Relaxed structures from a DFT study of these cases:
- solid Re(CO)5Br; molecular crystal, 4 formula units per primitive cell
- gaseous Re(CO)5Br; 4 formula units per primitive cell

They can include metastable forms, forms that only their symmetry keeps from distorting, and reference structures, such as a clean host or a free molecule. Many lattices were held, and may come from another functional.

The crystal (Re(CO)5Br), relaxed in rev-vdW-DF2 with the lattice free:
{"group": "Pnma", "cell": {"a": 11.791, "b": 11.452, "c": 6.13}, "sites": [["Br", "4c", 0.2475, 0.25, 0.6004], ["C", "4c", 0.0247, 0.75, 0.7054], ["C", "8d", 0.0264, 0.6237, 0.3093], ["C", "8d", 0.2225, 0.6261, 0.5734], ["O", "4c", 0.0335, 0.25, 0.141], ["O", "8d", 0.0244, 0.0478, 0.7665], ["O", "8d", 0.2181, 0.055, 0.141], ["Re", "4c", 0.1199, 0.75, 0.4489]]}

A free molecule (1 Br, 5 C, 5 O and 1 Re atoms), relaxed in rev-vdW-DF2:
12
pbc="F F F"
O 2.291 0.737 -2.061
O -1.166 -2.08 -2.086
O 1.538 1.622 2.245
O -1.919 -1.195 2.22
O -1.834 2.258 -0.785
Br 1.657 -2.04 0.709
C 1.465 0.459 -1.307
C -0.734 -1.332 -1.323
C 0.986 1.022 1.431
C -1.212 -0.77 1.415
C -1.126 1.386 -0.482
Re 0.055 -0.068 0.023
